Relaxed point defects in GaCo7Zr4 (R-3m)

Each is one defect in a periodic cell, named by the atoms that it adds and removes. Nearby atoms may have rearranged, and its site needn't be the most stable one. Unless it was free, the lattice is the bulk crystal's, which may come from another functional.

One interstitial H atom (Co42Ga6HZr24), relaxed in r2SCAN with the lattice free:
73
Lattice="7.3908 -4.2632 0.0015 7.3872 -12.7958 0.0006 -2.467 1.4199 -16.3354" pbc="T T T"
Zr 9.842 -14.202 -15.712
Zr 7.38 -9.938 -15.713
Zr 4.918 -5.673 -15.709
Co 6.16 -12.079 -14.282
Co 8.596 -12.079 -14.283
Co 4.915 -9.923 -14.281
Co 3.697 -7.815 -14.28
Co 6.134 -7.815 -14.283
Co 2.453 -5.659 -14.282
Co 1.236 -3.551 -14.286
Co 3.672 -3.548 -14.282
Co -0.01 -1.392 -14.286
Zr 9.838 -14.207 -12.747
Zr 7.385 -9.947 -12.748
Zr 4.912 -5.665 -12.745
Co 7.377 -12.785 -12.266
Co 4.916 -8.517 -12.263
Co 2.451 -4.252 -12.266
Zr 12.305 -15.616 -11.793
Zr 9.849 -11.363 -11.794
Zr 7.37 -7.1 -11.818
Co 8.602 -13.48 -10.264
Co 7.376 -11.376 -10.259
Co 6.134 -9.222 -10.256
Co 8.623 -9.214 -10.254
Co 4.915 -7.11 -10.255
Co 3.671 -4.957 -10.259
Co 6.166 -4.959 -10.254
Co 2.462 -2.844 -10.264
Co 11.088 -13.484 -10.248
Zr 7.401 -7.083 -8.864
Zr 12.306 -15.633 -8.829
Zr 9.837 -11.356 -8.83
Ga 7.378 -9.943 -8.188
Ga 4.913 -5.673 -8.188
Ga 2.439 -1.417 -8.187
Zr 4.864 -8.547 -7.559
Zr 7.381 -12.771 -7.544
Zr 2.464 -4.254 -7.544
H 6.577 -7.558 -7.069
Co 11.086 -14.927 -6.112
Co 9.838 -12.765 -6.113
Co 6.128 -10.66 -6.112
Co 8.627 -10.658 -6.113
Co 7.415 -8.538 -6.058
Co 3.666 -6.396 -6.112
Co 6.147 -6.343 -6.057
Co 4.918 -4.233 -6.114
Co 1.235 -2.112 -6.073
Zr 7.382 -12.765 -4.57
Zr 4.899 -8.529 -4.565
Zr 2.471 -4.259 -4.571
Co 12.31 -15.62 -4.09
Co 9.85 -11.359 -4.091
Co 7.384 -7.093 -4.075
Zr 7.388 -9.92 -3.613
Zr 4.937 -5.675 -3.614
Zr 2.445 -1.413 -3.607
Co 13.527 -16.326 -2.078
Co 12.31 -14.216 -2.078
Co 8.627 -12.062 -2.078
Co 11.066 -12.061 -2.079
Co 9.847 -9.952 -2.079
Co 6.166 -7.797 -2.073
Co 8.604 -7.797 -2.073
Co 7.385 -5.684 -2.072
Co 3.703 -3.532 -2.079
Zr 9.848 -14.202 -0.645
Zr 7.384 -9.94 -0.646
Zr 4.92 -5.671 -0.646
Ga 7.382 -12.781 -0.012
Ga 4.92 -8.515 -0.013
Ga 2.458 -4.251 -0.014
